Relaxed structures: Pnma ZrGe(001) on Pnma HfSi(001)

1 cell of ZrGe(001) on 1 of HfSi(001), with [010] along [010]; the film is strained by −3.2% and −3.6% in the plane and +2.0% along its normal. The learned potential PET-MAD placed the film on the substrate, for up to three pairs of terminations. DFT then relaxed up to 6 Å on each side of the interface, with the rest of the substrate held and the rest of the film rigid, and the same atoms of each slab alone.

The interface (10 Ge, 10 Hf, 10 Si and 10 Zr atoms), relaxed in r2SCAN+rVV10:
40
Lattice="3.7609 0 0 0 6.8534 0 0 0 38.4" pbc="T T F"
Si 2.82 0.242 6.572
Hf 0.938 2.042 6.679
Si 2.82 3.749 7.602
Hf 0.939 5.686 7.818
Hf 2.82 1.23 9.159
Si 0.94 3.162 9.179
Hf 2.82 4.644 10.409
Si 0.94 6.571 10.371
Hf 0.94 2.225 11.73
Si 2.821 0.294 11.803
Si 2.821 3.721 12.959
Hf 0.94 5.652 13.031
Hf 2.82 1.174 14.336
Si 0.94 3.117 14.423
Si 0.94 6.548 15.569
Hf 2.82 4.605 15.652
Si 2.82 0.297 17.032
Hf 0.94 2.24 16.956
Si 2.82 3.747 18.176
Hf 0.94 5.671 18.265
Zr 2.82 1.155 19.59
Ge 0.94 3.105 19.728
Ge 0.94 6.518 20.866
Zr 2.82 4.589 21.001
Zr 0.94 2.272 22.344
Ge 2.82 0.348 22.499
Ge 2.82 3.763 23.618
Zr 0.94 5.696 23.747
Zr 2.82 1.173 25.133
Ge 0.94 3.081 25.265
Ge 0.94 6.509 26.354
Zr 2.82 4.603 26.486
Zr 0.94 2.22 27.87
Ge 2.821 0.296 27.985
Ge 2.819 3.697 29.163
Zr 0.939 5.63 29.225
Zr 2.822 1.166 30.581
Ge 0.942 2.994 31.184
Zr 2.819 4.795 31.8
Ge 0.939 6.619 31.89

The slab of Pnma HfSi(001) alone (10 Hf and 10 Si atoms), relaxed in r2SCAN+rVV10:
20
Lattice="3.7609 0 0 0 6.8534 0 0 0 25.6" pbc="T T F"
Si 2.82 0.242 6.99
Hf 0.938 2.042 7.097
Si 2.82 3.749 8.02
Hf 0.939 5.686 8.236
Hf 2.82 1.23 9.577
Si 0.94 3.162 9.597
Hf 2.82 4.644 10.827
Si 0.94 6.571 10.789
Hf 0.94 2.225 12.149
Si 2.821 0.294 12.221
Si 2.821 3.721 13.377
Hf 0.94 5.652 13.449
Hf 2.821 1.181 14.805
Si 0.94 3.111 14.824
Si 0.94 6.549 15.999
Hf 2.821 4.638 16.053
Hf 0.941 2.237 17.343
Si 2.821 0.261 17.613
Hf 0.941 5.397 18.514
Si 2.821 3.599 18.665

The strained slab of Pnma ZrGe(001) alone (10 Ge and 10 Zr atoms), relaxed in r2SCAN+rVV10:
20
Lattice="3.7609 0 0 0 6.8534 0 0 0 25.6" pbc="T T F"
Ge 0.939 3.301 6.625
Zr 2.82 1.456 6.778
Ge 0.94 6.52 7.53
Zr 2.82 4.639 8.043
Zr 0.939 2.28 9.331
Ge 2.82 0.368 9.451
Ge 2.82 3.796 10.633
Zr 0.939 5.746 10.701
Zr 2.82 1.207 12.123
Ge 0.94 3.115 12.255
Ge 0.939 6.543 13.344
Zr 2.819 4.637 13.475
Zr 0.939 2.254 14.86
Ge 2.82 0.331 14.975
Ge 2.819 3.731 16.152
Zr 0.939 5.664 16.214
Zr 2.821 1.201 17.571
Ge 0.941 3.028 18.174
Zr 2.818 4.83 18.79
Ge 0.939 6.654 18.88
